Relaxed structures: Fm-3m Li2O(111) on Fd-3m Si(111)

4 cells of Li2O(111) on 3 of Si(111), with [1-10] along [1-21]; the film is strained by +3.0% and +3.0% in the plane and −1.3% along its normal. The learned potential PET-MAD placed the film on the substrate, for up to three pairs of terminations. DFT then relaxed up to 6 Å on each side of the interface, with the rest of the substrate held and the rest of the film rigid, and the same atoms of each slab alone.

The interface (3 H, 56 Li, 28 O and 48 Si atoms), relaxed in r2SCAN+rVV10:
135
Lattice="0 6.6516 0 -5.7604 -3.3258 0 0 0 57.6" pbc="T T F"
H -3.829 0.006 7.069
H -5.749 3.332 7.069
H -1.909 3.332 7.069
Si -3.832 0.004 8.563
Si -5.752 3.33 8.563
Si -1.911 3.33 8.563
Si -5.753 1.111 9.319
Si -1.913 1.111 9.319
Si -3.833 4.437 9.319
Si -5.751 1.112 11.668
Si -1.911 1.112 11.668
Si -3.831 4.438 11.668
Si -5.751 -1.106 12.447
Si -3.831 2.22 12.447
Si -1.911 5.546 12.447
Si -1.92 -1.109 14.794
Si -3.84 2.217 14.794
Si 0 2.217 14.794
Si -3.84 0 15.578
Si 0 0 15.578
Si -1.92 3.326 15.578
Si -3.84 0 17.93
Si 0 0 17.93
Si -1.92 3.326 17.93
Si -3.84 -2.217 18.714
Si -1.92 1.109 18.714
Si 0 4.434 18.714
Si -3.84 -2.217 21.065
Si -1.92 1.109 21.065
Si 0 4.434 21.065
Si -1.92 -1.109 21.849
Si -3.84 2.217 21.849
Si 0 2.217 21.849
Si -1.92 -1.109 24.201
Si -3.84 2.217 24.201
Si 0 2.217 24.201
Si -3.84 0 24.985
Si 0 0 24.985
Si -1.92 3.326 24.985
Si -3.841 -0.02 27.344
Si -0.021 0.001 27.344
Si -1.912 3.335 27.343
Si -5.742 1.115 28.119
Si -1.945 1.122 28.116
Si -3.848 4.406 28.119
Si -5.727 1.082 30.487
Si -1.931 1.147 30.483
Si -3.882 4.404 30.488
Si -1.926 5.538 30.988
Si -0.007 2.21 31.272
Si -3.847 2.21 31.438
O -3.848 2.208 33.136
Li -4.934 -2.545 33.37
Li -4.962 0.322 33.371
Li -1.668 2.187 33.37
Li -1.937 5.529 33.519
O -3.853 -1.123 34.427
O -0.977 0.541 34.428
O -0.975 3.871 34.427
Li -2.82 0.405 34.917
Li -2.816 3.998 34.915
Li -0.174 5.535 34.919
Li -0.015 2.205 35.004
Li -3.884 -1.124 36.301
Li -0.964 0.568 36.302
Li -0.962 3.843 36.302
Li -3.857 2.204 36.572
O -2.914 0.57 36.957
O -5.744 2.205 36.957
O -0.016 2.204 37.011
O -2.913 3.837 36.956
Li -4.841 -2.744 37.62
Li -4.84 0.5 37.62
Li -1.89 2.205 37.62
Li -1.937 5.53 37.581
Li -2.897 0.541 38.917
Li -0.017 2.204 38.917
Li -2.897 3.867 38.917
Li -0.017 5.53 38.917
O -4.817 0.541 39.567
O -1.937 2.204 39.567
O -4.817 3.867 39.567
O -1.937 5.53 39.567
Li -3.857 -1.122 40.218
Li -0.977 0.541 40.218
Li -3.857 2.204 40.218
Li -0.977 3.867 40.218
Li -4.817 0.541 41.519
Li -1.937 2.204 41.519
Li -4.817 3.867 41.519
Li -1.937 5.53 41.519
O -3.857 -1.122 42.17
O -0.977 0.541 42.17
O -3.857 2.204 42.17
O -0.977 3.867 42.17
Li -2.897 0.541 42.82
Li -0.017 2.204 42.82
Li -2.897 3.867 42.82
Li -0.017 5.53 42.82
Li -3.857 -1.122 44.121
Li -0.977 0.541 44.121
Li -3.857 2.204 44.121
Li -0.977 3.867 44.121
O -2.897 0.541 44.772
O -0.017 2.204 44.772
O -2.897 3.867 44.772
O -0.017 5.53 44.772
Li -4.817 0.541 45.422
Li -1.937 2.204 45.422
Li -4.817 3.867 45.422
Li -1.937 5.53 45.422
Li -2.896 0.539 46.711
Li -0.016 2.202 46.711
Li -2.896 3.865 46.711
Li -0.016 5.528 46.711
O -4.812 0.541 47.352
O -1.932 2.204 47.352
O -4.812 3.867 47.352
O -1.932 5.529 47.352
Li -3.857 -1.126 47.995
Li -0.977 0.537 47.995
Li -3.857 2.2 47.995
Li -0.977 3.863 47.995
Li -4.814 0.54 49.289
Li -1.934 2.203 49.289
Li -4.814 3.866 49.289
Li -1.934 5.529 49.289
O -3.857 -1.126 49.937
O -0.976 0.537 49.937
O -3.857 2.2 49.937
O -0.976 3.863 49.937
Li -2.897 0.537 50.542
Li -0.017 2.199 50.542
Li -2.897 3.862 50.542
Li -0.017 5.525 50.542

The strained slab of Fm-3m Li2O(111) alone (56 Li and 28 O atoms), relaxed in r2SCAN+rVV10:
84
Lattice="0 6.6516 0 -5.7604 -3.3258 0 0 0 30.24" pbc="T T F"
Li -4.822 0.541 6.725
Li -1.941 2.204 6.725
Li -4.822 3.866 6.725
Li -1.941 5.529 6.725
O -3.861 -1.123 7.326
O -0.981 0.54 7.326
O -3.861 2.203 7.326
O -0.981 3.866 7.326
Li -2.901 0.54 7.98
Li -0.021 2.203 7.98
Li -2.901 3.866 7.98
Li -0.021 5.529 7.98
Li -3.862 -1.123 9.28
Li -0.981 0.54 9.28
Li -3.862 2.203 9.28
Li -0.981 3.866 9.28
O -2.901 0.54 9.926
O -0.021 2.203 9.926
O -2.901 3.866 9.926
O -0.021 5.529 9.926
Li -4.822 0.54 10.572
Li -1.941 2.203 10.572
Li -4.822 3.866 10.572
Li -1.941 5.529 10.572
Li -2.901 0.54 11.868
Li -0.021 2.203 11.868
Li -2.901 3.866 11.868
Li -0.021 5.529 11.868
O -4.822 0.54 12.518
O -1.941 2.203 12.518
O -4.822 3.866 12.518
O -1.941 5.529 12.518
Li -3.861 -1.123 13.169
Li -0.981 0.54 13.169
Li -3.861 2.203 13.169
Li -0.981 3.866 13.169
Li -4.822 0.54 14.47
Li -1.941 2.203 14.47
Li -4.822 3.866 14.47
Li -1.941 5.529 14.47
O -3.861 -1.123 15.12
O -0.981 0.54 15.12
O -3.861 2.203 15.12
O -0.981 3.866 15.12
Li -2.901 0.54 15.771
Li -0.021 2.203 15.771
Li -2.901 3.866 15.771
Li -0.021 5.529 15.771
Li -3.861 -1.123 17.072
Li -0.981 0.54 17.072
Li -3.861 2.203 17.072
Li -0.981 3.866 17.072
O -2.901 0.54 17.722
O -0.021 2.203 17.722
O -2.901 3.866 17.722
O -0.021 5.529 17.722
Li -4.822 0.54 18.373
Li -1.941 2.203 18.373
Li -4.822 3.866 18.373
Li -1.941 5.529 18.373
Li -2.901 0.538 19.662
Li -0.021 2.201 19.662
Li -2.901 3.864 19.662
Li -0.021 5.527 19.662
O -4.816 0.54 20.303
O -1.936 2.203 20.303
O -4.816 3.866 20.303
O -1.936 5.529 20.303
Li -3.862 -1.127 20.946
Li -0.982 0.536 20.946
Li -3.862 2.199 20.946
Li -0.982 3.862 20.946
Li -4.819 0.539 22.24
Li -1.938 2.202 22.24
Li -4.819 3.865 22.24
Li -1.938 5.528 22.24
O -3.861 -1.127 22.888
O -0.981 0.536 22.888
O -3.861 2.199 22.888
O -0.981 3.862 22.888
Li -2.901 0.536 23.493
Li -0.021 2.199 23.493
Li -2.901 3.861 23.493
Li -0.021 5.524 23.493
